Relaxed structures from a DFT study of F on C's site at the C core of the basal 90° Shockley partial in SiC (P63mc)

They can include metastable forms and reference structures, such as a clean host or a free molecule. Learned potentials proposed many of the starting structures, and made any amorphous part.

The defect in the dipole's cell (C447FSi448, charge +1), relaxed in r2SCAN:
896
Lattice="19.5527 -20.1928 -1.5565 17.7566 20.1928 1.5522 0 0 12.3107" pbc="T T T"
C 17.584 -17.964 -0.01
Si 19.374 -17.341 -0.004
C 19.458 -15.449 -0.006
Si 15.94 -14.793 -0.008
Si 21.245 -14.824 -0.006
C 15.97 -12.902 -0.01
C 21.285 -12.922 -0.011
Si 14.206 -12.272 -0.011
Si 19.512 -12.287 -0.01
Si 24.855 -12.313 -0.019
C 14.203 -10.397 -0.013
C 19.52 -10.394 -0.012
C 24.867 -10.402 -0.014
Si 12.428 -9.787 -0.013
Si 17.742 -9.763 -0.012
Si 23.084 -9.756 -0.013
Si 28.433 -9.761 -0.017
C 12.407 -7.909 -0.019
C 17.718 -7.869 -0.015
C 23.075 -7.846 -0.012
C 28.441 -7.832 -0.01
Si 8.881 -7.354 -0.026
Si 14.166 -7.273 -0.018
Si 19.488 -7.239 -0.014
Si 24.857 -7.198 -0.01
Si 30.234 -7.204 -0.018
C 8.883 -5.487 -0.041
C 14.115 -5.39 -0.021
C 19.431 -5.348 -0.015
C 24.827 -5.286 -0.006
C 30.26 -5.288 -0.021
Si 10.644 -4.867 -0.025
Si 5.408 -4.817 -0.006
Si 15.863 -4.74 -0.018
Si 21.198 -4.705 -0.015
Si 32.081 -4.688 -0.01
Si 26.617 -4.618 0.029
C 10.614 -2.987 -0.025
C 5.505 -2.923 0.001
C 15.744 -2.847 -0.019
C 21.079 -2.81 -0.019
C 32.165 -2.782 -0.014
Si 8.876 -2.61 -0.042
Si 3.798 -2.24 0.022
Si 13.951 -2.238 -0.028
Si 19.259 -2.195 -0.017
Si 24.639 -2.116 0.008
Si 30.375 -2.106 -0.028
C 13.693 -0.355 -0.028
C 19.047 -0.31 -0.015
C 36.02 -0.302 -0.001
C 26.562 -2.684 0.089
F 8.863 -0.79 0.13
C 4.1 -0.35 0.074
Si 5.995 0.233 0.124
Si 27.17 0.537 0.369
Si 25.078 0.534 1.4
C 8.962 2.06 1.443
C 20.238 -17.981 1.539
C 22.124 -15.469 1.534
C 16.809 -15.431 1.53
Si 23.922 -14.853 1.526
Si 18.586 -14.807 1.531
C 13.326 -12.88 1.529
C 18.624 -12.911 1.529
C 23.956 -12.942 1.523
Si 16.857 -12.279 1.528
Si 22.179 -12.296 1.527
C 11.548 -10.407 1.527
C 16.858 -10.394 1.525
C 22.191 -10.395 1.527
C 27.54 -10.411 1.521
Si 9.772 -9.809 1.527
Si 15.083 -9.772 1.525
Si 20.408 -9.761 1.527
Si 25.76 -9.755 1.524
C 9.762 -7.94 1.518
C 15.058 -7.886 1.52
C 20.389 -7.861 1.526
C 25.761 -7.833 1.528
Si 11.525 -7.319 1.524
Si 16.821 -7.252 1.523
Si 22.166 -7.225 1.526
Si 27.548 -7.188 1.533
C 6.238 -5.476 1.535
C 11.498 -5.446 1.522
C 16.763 -5.365 1.52
C 22.115 -5.33 1.526
C 27.556 -5.268 1.545
Si 8.004 -4.934 1.511
Si 13.235 -4.777 1.521
Si 18.52 -4.723 1.522
Si 23.89 -4.676 1.53
Si 29.384 -4.655 1.532
C 8.024 -3.092 1.469
C 13.142 -2.882 1.523
C 18.398 -2.829 1.52
C 23.772 -2.781 1.531
C 29.455 -2.758 1.534
Si 11.374 -2.299 1.527
Si 16.593 -2.212 1.519
Si 21.934 -2.174 1.525
Si 33.119 -2.172 1.53
C 11.093 -0.406 1.538
C 16.359 -0.327 1.527
C 21.688 -0.292 1.522
C 33.366 -0.279 1.503
Si 9.357 0.228 1.54
Si 14.526 0.289 1.532
Si 19.89 0.329 1.526
Si 35.167 0.338 1.528
Si 29.928 0.395 1.525
C 14.374 2.181 1.526
C 19.724 2.221 1.53
C 24.912 2.386 1.548
Si 10.764 2.764 1.499
Si 16.152 2.823 1.528
Si 21.469 2.865 1.533
Si 31.86 2.895 1.546
C 5.255 4.689 1.539
C 10.684 4.655 1.522
C 16.066 4.713 1.532
C 21.396 4.749 1.541
C 31.922 4.782 1.545
Si 7.061 5.299 1.508
Si 12.472 5.318 1.528
Si 17.839 5.356 1.536
Si 23.147 5.402 1.549
Si 28.427 5.458 1.549
C 7.081 7.221 1.524
C 12.443 7.226 1.534
C 17.797 7.251 1.54
C 23.118 7.282 1.548
C 28.426 7.324 1.544
Si 10.656 7.855 1.533
Si 16.014 7.872 1.539
Si 21.341 7.885 1.544
Si 26.651 7.914 1.55
C 10.658 9.772 1.539
C 16.007 9.766 1.542
C 21.327 9.764 1.544
C 26.643 9.778 1.542
Si 14.23 10.405 1.542
Si 19.557 10.395 1.545
Si 24.867 10.38 1.544
C 14.251 12.31 1.547
C 19.571 12.287 1.548
C 24.865 12.253 1.544
Si 16.04 12.931 1.548
Si 21.345 12.895 1.549
C 2.894 -2.871 1.553
Si 6.343 -2.37 1.574
Si 27.661 -2.092 1.606
C 1.361 -0.318 1.554
Si 3.171 0.3 1.572
C 3.363 2.19 1.557
C 30.085 2.289 1.559
Si 5.187 2.79 1.553
Si 26.664 2.991 1.601
C 26.666 4.847 1.573
C 16.097 14.825 1.553
C 21.391 14.781 1.553
Si 17.891 15.45 1.556
C 18.01 17.347 1.563
Si 16.259 17.996 1.558
C 28.157 -0.238 1.736
C 6.743 -0.537 1.82
C 8.231 -0.576 2.639
Si 8.792 -2.393 2.984
Si 24.68 -2.12 3.04
C 24.408 -0.237 2.996
C 30.823 -0.248 3.016
Si 22.552 0.359 3.04
Si 7.919 2.724 3.005
C 7.955 4.636 3.03
C 17.58 -17.964 3.07
Si 19.371 -17.341 3.076
C 19.456 -15.449 3.072
Si 15.951 -14.78 3.069
Si 21.244 -14.823 3.072
C 15.978 -12.895 3.068
C 21.284 -12.922 3.067
Si 14.209 -12.275 3.069
Si 19.512 -12.287 3.068
Si 24.855 -12.312 3.06
C 14.206 -10.4 3.065
C 19.519 -10.395 3.066
C 24.867 -10.401 3.064
Si 12.431 -9.793 3.064
Si 17.741 -9.765 3.065
Si 23.084 -9.756 3.065
Si 28.432 -9.76 3.063
C 12.413 -7.92 3.056
C 17.716 -7.871 3.062
C 23.075 -7.845 3.065
C 28.441 -7.832 3.073
Si 8.881 -7.36 3.062
Si 14.17 -7.28 3.058
Si 19.486 -7.24 3.063
Si 24.857 -7.199 3.066
Si 30.234 -7.204 3.075
C 8.877 -5.501 3.05
C 14.125 -5.4 3.054
C 19.429 -5.35 3.062
C 24.83 -5.29 3.066
C 30.262 -5.288 3.084
Si 5.395 -4.831 3.087
Si 10.613 -4.84 3.054
Si 15.869 -4.743 3.06
Si 21.195 -4.707 3.063
Si 32.088 -4.695 3.076
Si 26.62 -4.62 3.074
C 5.479 -2.95 3.108
C 10.562 -2.941 3.055
C 15.758 -2.849 3.06
C 21.073 -2.815 3.061
C 32.185 -2.801 3.081
C 26.57 -2.688 3.076
Si 3.772 -2.251 3.102
Si 13.97 -2.246 3.065
Si 19.255 -2.198 3.059
Si 30.413 -2.11 3.071
C 3.968 -0.353 3.128
C 13.68 -0.363 3.103
C 19.034 -0.314 3.054
C 36.009 -0.301 3.079
Si 0.512 0.321 3.099
Si 17.233 0.313 3.057
Si 32.567 0.362 3.055
C 6.064 2.125 3.086
C 11.66 2.123 3.067
C 17.067 2.206 3.063
C 22.354 2.246 3.074
C 32.714 2.256 3.079
C 27.528 2.378 3.148
Si 2.491 2.829 3.1
Si 13.458 2.789 3.07
Si 18.825 2.844 3.066
Si 24.071 2.928 3.097
Si 34.488 2.872 3.08
Si 29.278 2.999 3.094
C 13.377 4.683 3.069
C 18.74 4.73 3.073
C 24.031 4.8 3.099
C 29.301 4.852 3.083
Si 9.76 5.28 3.06
Si 15.16 5.338 3.073
Si 20.501 5.373 3.078
Si 25.783 5.444 3.107
Si 31.071 5.438 3.083
C 9.759 7.206 3.07
C 15.122 7.24 3.077
C 20.462 7.262 3.081
C 25.769 7.311 3.092
Si 7.979 7.862 3.068
Si 13.334 7.863 3.076
Si 18.683 7.878 3.079
Si 23.993 7.901 3.087
Si 29.311 7.919 3.083
C 13.332 9.768 3.08
C 18.671 9.765 3.082
C 23.982 9.769 3.083
Si 11.553 10.421 3.079
Si 16.898 10.4 3.082
Si 22.207 10.384 3.084
C 11.568 12.344 3.084
C 16.918 12.298 3.086
C 22.209 12.263 3.087
Si 18.698 12.917 3.088
Si 23.979 12.85 3.085
Si 13.366 12.953 3.084
C 18.754 14.808 3.093
C 13.412 14.853 3.087
Si 20.537 15.425 3.095
Si 15.222 15.469 3.091
C 15.331 17.367 3.093
Si 18.914 17.979 3.102
Si 5.75 0.238 3.186
Si 11.824 0.228 3.151
Si 27.877 0.565 3.442
Si 8.294 0.209 4.384
C 8.039 -3.029 4.544
Si 29.972 0.541 4.473
C 8.786 2.074 4.519
C 20.236 -17.979 4.617
Si 22.04 -17.36 4.624
C 22.123 -15.466 4.611
C 16.807 -15.433 4.609
Si 18.586 -14.809 4.611
Si 23.921 -14.849 4.605
C 13.324 -12.888 4.608
C 18.624 -12.912 4.608
C 23.956 -12.94 4.6
Si 16.857 -12.279 4.608
Si 22.179 -12.295 4.605
C 11.551 -10.41 4.604
C 16.859 -10.395 4.605
C 22.191 -10.395 4.604
C 27.538 -10.411 4.599
Si 9.774 -9.816 4.604
Si 15.084 -9.772 4.603
Si 20.408 -9.76 4.604
Si 25.76 -9.754 4.603
C 9.766 -7.953 4.595
C 15.059 -7.887 4.6
C 20.39 -7.859 4.603
C 25.76 -7.831 4.606
Si 11.527 -7.328 4.591
Si 16.822 -7.254 4.601
Si 22.168 -7.222 4.604
Si 27.543 -7.178 4.612
C 6.249 -5.473 4.614
C 11.505 -5.461 4.581
C 16.766 -5.368 4.599
C 22.122 -5.325 4.603
C 27.534 -5.244 4.624
Si 8.011 -4.889 4.584
Si 13.246 -4.798 4.596
Si 18.523 -4.725 4.601
Si 23.901 -4.669 4.603
Si 29.338 -4.603 4.609
C 2.885 -2.868 4.64
C 13.177 -2.916 4.596
C 18.405 -2.832 4.599
C 23.805 -2.766 4.594
C 29.337 -2.629 4.606
Si 11.414 -2.367 4.617
Si 6.359 -2.308 4.644
Si 16.608 -2.215 4.598
Si 21.945 -2.173 4.594
Si 33.13 -2.173 4.612
C 16.401 -0.329 4.597
C 21.689 -0.293 4.569
C 33.367 -0.281 4.61
Si 14.597 0.292 4.605
Si 19.888 0.328 4.585
Si 35.166 0.338 4.622
Si 25.118 0.386 4.595
C 3.369 2.187 4.647
C 14.399 2.183 4.598
C 19.719 2.22 4.604
C 24.958 2.285 4.629
C 30.143 2.392 4.622
Si 10.685 2.689 4.589
Si 5.197 2.784 4.646
Si 16.165 2.828 4.603
Si 21.463 2.864 4.609
Si 31.894 2.938 4.62
C 10.655 4.619 4.601
C 5.258 4.686 4.623
C 16.073 4.716 4.609
C 21.393 4.75 4.617
C 26.663 4.834 4.649
C 31.942 4.81 4.62
Si 7.062 5.297 4.594
Si 12.455 5.3 4.606
Si 17.843 5.358 4.613
Si 23.141 5.414 4.625
Si 28.427 5.447 4.632
C 7.082 7.22 4.604
C 12.436 7.217 4.612
C 17.8 7.252 4.617
C 23.114 7.289 4.625
C 28.426 7.316 4.624
Si 10.654 7.858 4.61
Si 16.015 7.873 4.616
Si 21.339 7.887 4.622
Si 26.652 7.911 4.628
C 10.658 9.773 4.616
C 16.007 9.767 4.619
C 21.325 9.764 4.623
C 26.643 9.774 4.619
Si 14.23 10.407 4.619
Si 19.555 10.394 4.623
Si 24.866 10.377 4.623
C 24.863 12.248 4.622
C 14.251 12.313 4.623
C 19.567 12.285 4.627
Si 16.039 12.932 4.625
Si 21.34 12.891 4.628
C 16.095 14.826 4.629
C 21.38 14.774 4.634
Si 17.89 15.451 4.633
C 18.007 17.35 4.64
Si 16.255 17.996 4.635
Si 27.378 -2.064 4.672
C 6.559 -0.409 4.741
C 1.361 -0.318 4.652
Si 3.173 0.298 4.685
Si 26.669 2.972 4.674
C 11.018 -0.535 4.794
C 26.893 -0.232 4.796
C 9.491 -0.565 5.515
Si 8.974 -2.397 5.994
C 17.583 -17.964 6.147
Si 15.941 -14.794 6.147
C 15.971 -12.903 6.145
C 21.285 -12.921 6.145
Si 14.207 -12.274 6.145
Si 19.513 -12.286 6.145
Si 24.855 -12.311 6.139
C 14.205 -10.399 6.143
C 19.52 -10.394 6.143
C 24.866 -10.4 6.142
Si 12.43 -9.792 6.142
Si 17.741 -9.763 6.143
Si 23.083 -9.756 6.143
Si 28.433 -9.76 6.139
C 12.411 -7.917 6.137
C 17.717 -7.87 6.141
C 23.074 -7.845 6.143
C 28.441 -7.832 6.146
Si 8.882 -7.365 6.13
Si 14.17 -7.282 6.14
Si 19.487 -7.239 6.142
Si 24.857 -7.198 6.145
Si 30.234 -7.204 6.138
C 8.889 -5.515 6.108
C 14.127 -5.403 6.138
C 19.432 -5.349 6.14
C 24.827 -5.286 6.149
C 30.26 -5.287 6.135
Si 10.643 -4.894 6.135
Si 15.873 -4.747 6.139
Si 21.198 -4.706 6.141
Si 32.081 -4.688 6.146
C 10.652 -3.062 6.134
C 15.773 -2.855 6.139
C 21.081 -2.811 6.136
C 32.165 -2.782 6.142
Si 13.993 -2.251 6.138
Si 19.262 -2.197 6.138
Si 30.376 -2.106 6.128
C 13.796 -0.363 6.144
C 19.055 -0.312 6.135
C 24.23 -0.261 6.098
C 30.646 -0.215 6.08
Si 17.247 0.313 6.14
Si 22.486 0.35 6.121
Si 32.5 0.372 6.127
C 11.696 2.124 6.115
C 17.071 2.206 6.143
C 22.344 2.246 6.145
Si 7.952 2.73 6.105
Si 13.474 2.802 6.131
Si 18.828 2.842 6.146
C 7.961 4.646 6.13
C 13.386 4.692 6.142
Si 9.762 5.289 6.138
Si 15.165 5.343 6.147
C 9.76 7.213 6.147
Si 7.979 7.863 6.147
Si 13.337 7.864 6.15
Si 19.373 -17.341 6.155
C 19.458 -15.448 6.15
Si 21.245 -14.823 6.151
Si 5.399 -4.821 6.151
Si 26.617 -4.618 6.184
C 5.479 -2.934 6.163
C 26.562 -2.684 6.245
Si 3.781 -2.24 6.186
Si 24.639 -2.116 6.163
C 4.046 -0.347 6.25
C 36.018 -0.302 6.158
Si 12.009 0.231 6.172
Si 0.505 0.323 6.181
C 6.1 2.14 6.201
C 32.702 2.258 6.158
C 27.515 2.354 6.226
Si 24.065 2.933 6.151
Si 29.269 2.947 6.176
Si 34.484 2.869 6.162
C 18.742 4.73 6.152
C 24.028 4.802 6.157
C 29.294 4.821 6.169
Si 20.502 5.372 6.156
Si 25.783 5.441 6.181
Si 31.065 5.426 6.161
C 15.125 7.243 6.153
C 20.463 7.261 6.16
C 25.769 7.309 6.169
Si 18.684 7.878 6.158
Si 23.993 7.899 6.165
Si 29.312 7.919 6.16
C 13.334 9.768 6.155
C 18.671 9.765 6.161
C 23.981 9.766 6.162
Si 11.556 10.417 6.156
Si 16.898 10.4 6.16
Si 22.208 10.384 6.162
C 11.574 12.333 6.162
C 16.916 12.299 6.164
C 22.212 12.265 6.165
Si 18.696 12.917 6.166
Si 23.985 12.854 6.163
Si 13.369 12.951 6.164
C 13.418 14.849 6.169
C 18.75 14.808 6.172
Si 20.531 15.427 6.176
Si 15.225 15.468 6.17
C 15.338 17.366 6.175
Si 18.908 17.98 6.187
Si 5.91 0.246 6.313
Si 27.17 0.537 6.524
Si 9.454 0.207 7.312
C 8.063 -3.042 7.536
Si 8.022 -4.89 7.623
Si 25.077 0.533 7.555
C 8.987 2.093 7.565
Si 10.77 2.772 7.649
C 20.238 -17.979 7.698
C 22.124 -15.466 7.692
C 16.808 -15.431 7.686
Si 23.923 -14.852 7.685
Si 18.585 -14.806 7.687
C 13.327 -12.88 7.684
C 18.624 -12.91 7.684
C 23.956 -12.942 7.68
Si 16.857 -12.279 7.683
Si 22.179 -12.295 7.683
C 11.549 -10.409 7.684
C 16.859 -10.395 7.681
C 22.191 -10.395 7.682
C 27.54 -10.41 7.678
Si 9.772 -9.812 7.684
Si 15.083 -9.773 7.682
Si 20.408 -9.761 7.682
Si 25.76 -9.755 7.68
C 9.764 -7.945 7.676
C 15.059 -7.888 7.68
C 20.389 -7.861 7.681
C 25.761 -7.833 7.683
Si 11.529 -7.329 7.681
Si 16.822 -7.254 7.68
Si 22.166 -7.225 7.682
Si 27.548 -7.187 7.689
C 6.252 -5.463 7.684
C 11.509 -5.468 7.68
C 16.767 -5.368 7.68
C 22.115 -5.33 7.682
C 27.556 -5.268 7.7
Si 13.242 -4.785 7.675
Si 18.524 -4.724 7.68
Si 23.89 -4.676 7.685
Si 29.384 -4.655 7.688
C 2.892 -2.871 7.718
C 13.17 -2.894 7.675
C 18.408 -2.832 7.679
C 23.772 -2.781 7.686
C 29.455 -2.758 7.689
Si 6.371 -2.363 7.696
Si 11.407 -2.309 7.654
Si 16.608 -2.214 7.681
Si 21.934 -2.175 7.681
Si 33.118 -2.172 7.687
C 11.192 -0.419 7.684
C 1.357 -0.317 7.725
C 16.404 -0.328 7.685
C 21.688 -0.293 7.678
C 33.365 -0.279 7.66
Si 14.598 0.293 7.695
Si 19.89 0.328 7.683
Si 35.165 0.338 7.687
Si 29.928 0.395 7.68
C 3.363 2.193 7.723
C 14.393 2.185 7.677
C 19.724 2.221 7.686
C 30.085 2.289 7.714
C 24.911 2.386 7.703
Si 5.188 2.797 7.717
Si 16.162 2.828 7.682
Si 21.469 2.864 7.688
Si 31.86 2.895 7.701
C 5.255 4.695 7.701
C 10.694 4.668 7.672
C 16.072 4.718 7.687
C 21.396 4.749 7.696
C 26.666 4.847 7.729
C 31.923 4.781 7.7
Si 7.061 5.303 7.671
Si 12.477 5.325 7.682
Si 17.842 5.358 7.691
Si 23.147 5.402 7.705
Si 28.427 5.458 7.704
C 7.081 7.224 7.686
C 12.446 7.232 7.689
C 17.8 7.253 7.695
C 23.118 7.281 7.704
C 28.427 7.323 7.699
Si 10.657 7.859 7.687
Si 16.016 7.874 7.694
Si 21.341 7.885 7.7
Si 26.651 7.912 7.706
C 10.658 9.774 7.694
C 16.007 9.767 7.698
C 21.327 9.763 7.701
C 26.643 9.774 7.698
Si 14.23 10.406 7.697
Si 19.556 10.395 7.7
Si 24.866 10.377 7.7
C 24.864 12.245 7.699
C 14.251 12.311 7.702
C 19.569 12.286 7.704
Si 16.039 12.931 7.704
Si 21.342 12.894 7.704
C 16.095 14.825 7.709
C 21.384 14.777 7.71
Si 17.89 15.45 7.713
C 18.007 17.347 7.724
Si 16.257 17.996 7.716
Si 27.66 -2.092 7.762
Si 3.165 0.302 7.751
Si 26.663 2.99 7.756
C 6.77 -0.526 7.919
C 28.156 -0.238 7.891
C 8.31 -0.536 8.546
Si 8.829 -2.365 9.051
Si 7.962 2.702 9.133
C 17.578 -17.963 9.226
Si 19.369 -17.339 9.232
C 19.455 -15.447 9.227
Si 15.95 -14.78 9.225
Si 21.242 -14.821 9.227
C 15.977 -12.894 9.224
C 21.283 -12.92 9.223
Si 14.209 -12.275 9.224
Si 19.511 -12.286 9.223
Si 24.858 -12.315 9.216
C 14.205 -10.4 9.222
C 19.519 -10.394 9.222
C 24.868 -10.403 9.219
Si 12.431 -9.792 9.222
Si 17.741 -9.764 9.221
Si 23.085 -9.757 9.221
Si 28.433 -9.759 9.219
C 12.414 -7.92 9.218
C 17.716 -7.871 9.22
C 23.075 -7.846 9.221
C 28.441 -7.831 9.228
Si 8.879 -7.346 9.208
Si 14.17 -7.277 9.218
Si 19.487 -7.24 9.22
Si 24.858 -7.199 9.222
Si 30.234 -7.204 9.23
C 8.876 -5.479 9.185
C 14.124 -5.395 9.216
C 19.43 -5.35 9.22
C 24.83 -5.29 9.222
C 30.262 -5.288 9.24
Si 5.408 -4.82 9.232
Si 10.618 -4.835 9.193
Si 15.869 -4.741 9.218
Si 21.196 -4.707 9.22
Si 32.087 -4.695 9.232
Si 26.62 -4.62 9.229
C 10.569 -2.952 9.171
C 15.76 -2.849 9.219
C 21.074 -2.815 9.219
C 32.184 -2.801 9.237
C 26.57 -2.688 9.232
Si 13.973 -2.236 9.219
Si 19.258 -2.198 9.22
Si 24.68 -2.12 9.196
Si 30.413 -2.11 9.226
C 13.739 -0.351 9.234
C 19.041 -0.314 9.217
C 36.008 -0.3 9.238
C 24.407 -0.237 9.152
C 30.822 -0.248 9.171
Si 11.894 0.243 9.239
Si 17.243 0.314 9.224
Si 22.551 0.359 9.197
Si 32.565 0.362 9.21
C 6.094 2.127 9.237
C 11.689 2.142 9.201
C 17.069 2.207 9.222
C 22.353 2.246 9.23
C 32.713 2.257 9.235
Si 13.471 2.8 9.216
Si 18.826 2.845 9.223
Si 34.487 2.872 9.236
Si 29.278 3 9.249
C 7.971 4.625 9.19
C 13.387 4.694 9.221
C 18.742 4.732 9.229
C 29.301 4.852 9.239
Si 9.769 5.286 9.21
Si 15.165 5.344 9.227
Si 20.502 5.373 9.234
Si 31.071 5.437 9.239
C 9.761 7.21 9.224
C 15.126 7.245 9.232
C 20.463 7.262 9.238
C 25.77 7.311 9.248
Si 7.981 7.863 9.225
Si 13.337 7.867 9.231
Si 18.684 7.879 9.235
Si 23.993 7.9 9.243
Si 29.311 7.919 9.239
C 13.333 9.771 9.236
C 18.672 9.766 9.238
C 23.982 9.768 9.239
Si 11.554 10.422 9.235
Si 16.898 10.401 9.238
Si 22.209 10.387 9.24
C 11.568 12.345 9.24
C 16.918 12.299 9.242
C 22.214 12.268 9.242
Si 18.698 12.918 9.244
Si 23.986 12.86 9.237
Si 13.366 12.953 9.24
C 13.412 14.853 9.243
Si 15.221 15.469 9.247
C 5.51 -2.94 9.25
Si 3.796 -2.248 9.254
C 4.022 -0.351 9.292
Si 5.834 0.239 9.333
Si 0.51 0.323 9.261
C 27.528 2.378 9.303
Si 2.492 2.832 9.26
Si 24.071 2.928 9.253
C 24.031 4.8 9.255
Si 25.783 5.443 9.263
C 18.753 14.808 9.251
Si 20.536 15.426 9.253
C 15.33 17.367 9.251
Si 18.913 17.98 9.265
Si 27.876 0.565 9.598
Si 8.598 0.191 10.292
Si 29.971 0.541 10.629
C 9.762 -7.939 10.748
Si 11.524 -7.317 10.748
C 11.494 -5.444 10.737
Si 8.021 -4.878 10.718
Si 13.231 -4.772 10.746
C 8.081 -2.978 10.686
C 13.124 -2.883 10.743
C 23.806 -2.766 10.75
Si 11.341 -2.281 10.715
C 10.959 -0.44 10.714
C 21.689 -0.293 10.728
Si 19.888 0.329 10.746
C 8.861 2.043 10.678
Si 10.721 2.711 10.723
C 10.667 4.631 10.749
Si 7.072 5.284 10.747
C 20.238 -17.978 10.768
C 22.124 -15.466 10.764
C 16.806 -15.432 10.765
Si 23.922 -14.852 10.757
Si 18.585 -14.808 10.766
C 13.323 -12.886 10.763
C 18.623 -12.911 10.763
C 23.956 -12.942 10.754
Si 16.856 -12.278 10.763
Si 22.179 -12.295 10.76
C 11.548 -10.406 10.76
C 16.858 -10.394 10.761
C 22.191 -10.395 10.76
C 27.539 -10.413 10.754
Si 9.772 -9.808 10.758
Si 15.083 -9.77 10.76
Si 20.409 -9.76 10.76
Si 25.761 -9.755 10.758
C 15.058 -7.884 10.757
C 20.391 -7.859 10.759
C 25.76 -7.831 10.761
Si 16.821 -7.252 10.758
Si 22.169 -7.223 10.76
Si 27.543 -7.178 10.767
C 6.261 -5.457 10.765
C 16.764 -5.366 10.757
C 22.122 -5.325 10.759
C 27.533 -5.244 10.779
Si 18.521 -4.723 10.758
Si 23.901 -4.669 10.759
Si 29.338 -4.604 10.764
C 2.9 -2.866 10.791
C 18.401 -2.83 10.758
C 29.337 -2.63 10.761
Si 6.389 -2.285 10.78
Si 16.6 -2.212 10.758
Si 21.946 -2.172 10.751
Si 33.129 -2.173 10.768
Si 27.379 -2.064 10.827
C 1.379 -0.317 10.805
C 16.391 -0.326 10.763
C 33.365 -0.281 10.766
Si 3.202 0.298 10.834
Si 14.58 0.294 10.762
Si 35.163 0.339 10.778
Si 25.118 0.387 10.751
C 3.381 2.187 10.8
C 14.396 2.187 10.756
C 19.719 2.221 10.762
C 24.958 2.285 10.784
C 30.143 2.392 10.778
Si 5.213 2.778 10.793
Si 16.163 2.829 10.761
Si 21.462 2.865 10.766
Si 31.893 2.938 10.775
Si 26.669 2.972 10.83
C 5.265 4.681 10.778
C 16.073 4.717 10.765
C 21.393 4.751 10.773
C 26.663 4.834 10.805
C 31.942 4.811 10.776
Si 12.464 5.307 10.758
Si 17.843 5.358 10.769
Si 23.141 5.415 10.781
Si 28.427 5.447 10.788
C 7.086 7.212 10.761
C 12.439 7.222 10.766
C 17.8 7.253 10.773
C 23.114 7.29 10.781
C 28.426 7.317 10.78
Si 10.656 7.858 10.765
Si 16.016 7.874 10.772
Si 21.339 7.889 10.777
Si 26.651 7.913 10.784
C 10.658 9.773 10.772
C 16.007 9.768 10.776
C 21.326 9.767 10.779
C 26.643 9.775 10.776
Si 14.23 10.408 10.775
Si 19.556 10.396 10.778
Si 24.867 10.381 10.777
C 14.251 12.314 10.779
C 19.571 12.287 10.782
C 24.865 12.254 10.775
Si 16.04 12.932 10.781
Si 21.345 12.896 10.782
C 16.096 14.826 10.785
C 21.39 14.779 10.788
Si 17.891 15.452 10.79
C 18.007 17.35 10.8
Si 16.255 17.996 10.793
C 6.76 -0.405 10.852
C 26.893 -0.232 10.951
C 30.645 -0.215 12.236
Si 11.852 0.248 12.249
Si 7.962 2.692 12.248
C 24.232 -0.261 12.254
Si 0.509 0.323 12.329
Si 17.232 0.314 12.302
Si 22.488 0.351 12.277
Si 32.499 0.373 12.283
C 6.119 2.127 12.349
C 11.677 2.141 12.269
C 17.066 2.206 12.302
C 22.345 2.246 12.301
C 32.701 2.258 12.313
Si 2.49 2.834 12.33
Si 13.466 2.798 12.287
Si 18.825 2.842 12.303
Si 24.066 2.933 12.306
Si 29.269 2.947 12.332
Si 34.483 2.869 12.318
C 7.974 4.617 12.282
C 13.382 4.691 12.298
C 18.741 4.73 12.308
C 24.028 4.802 12.313
C 29.294 4.821 12.325
Si 9.767 5.283 12.288
Si 15.163 5.342 12.303
Si 20.501 5.372 12.312
Si 25.783 5.442 12.336
Si 31.064 5.427 12.317
C 9.761 7.207 12.302
C 15.124 7.242 12.308
C 20.463 7.261 12.315
C 25.769 7.31 12.324
Si 7.981 7.861 12.301
Si 13.336 7.864 12.306
Si 18.683 7.878 12.313
Si 23.993 7.901 12.32
Si 29.31 7.921 12.316
C 13.334 9.767 12.312
C 18.671 9.766 12.316
C 23.983 9.77 12.317
Si 11.556 10.416 12.312
Si 16.898 10.401 12.315
Si 22.21 10.388 12.317
C 11.574 12.333 12.318
C 16.918 12.299 12.319
C 22.217 12.271 12.32
Si 18.698 12.919 12.321
Si 23.99 12.862 12.316
Si 13.368 12.95 12.32
C 13.418 14.849 12.325
C 18.755 14.81 12.327
Si 20.539 15.429 12.329
Si 15.224 15.468 12.326
C 15.337 17.366 12.331
Si 18.919 17.98 12.34
C 27.516 2.354 12.381
